Relaxed crystal structures

Sc3Co2Cd (P4/mmm), relaxed in r2SCAN:
{"group": "P4/mmm", "cell": {"a": 3.204, "c": 10.349}, "sites": [["Sc", "1a", 0, 0, 0], ["Sc", "2g", 0, 0, 0.2966], ["Co", "2h", 0.5, 0.5, 0.1551], ["Cd", "1d", 0.5, 0.5, 0.5]]}

MnCo4Cd (F-43m), relaxed in r2SCAN:
{"group": "F-43m", "cell": {"a": 6.776}, "sites": [["Cd", "4a", 0, 0, 0], ["Mn", "4c", 0.25, 0.25, 0.25], ["Co", "16e", 0.6241, 0.6241, 0.6241]]}

ScMn2Co3 (R-3m), relaxed in r2SCAN:
{"group": "R-3m", "cell": {"a": 4.793, "c": 12.605}, "sites": [["Sc", "3a", 0, 0, 0], ["Mn", "6c", 0, 0, 0.3889], ["Co", "9d", 0.5, 0, 0.5]]}

ScMnCo4 (P63mc), relaxed in r2SCAN:
{"group": "P6_3mc", "cell": {"a": 4.793, "c": 7.819}, "sites": [["Sc", "2b", "1/3", "2/3", 0.063], ["Mn", "2b", "1/3", "2/3", 0.4408], ["Co", "2a", 0, 0, -0.0037], ["Co", "6c", 0.83, 0.17, 0.2489]]}

ScMnCo4 (P-6m2), relaxed in r2SCAN:
{"group": "P-6m2", "cell": {"a": 4.85, "c": 3.965}, "sites": [["Sc", "1a", 0, 0, 0], ["Mn", "1c", "1/3", "2/3", 0], ["Co", "1e", "2/3", "1/3", 0], ["Co", "3k", 0.5018, 0.4982, 0.5]]}
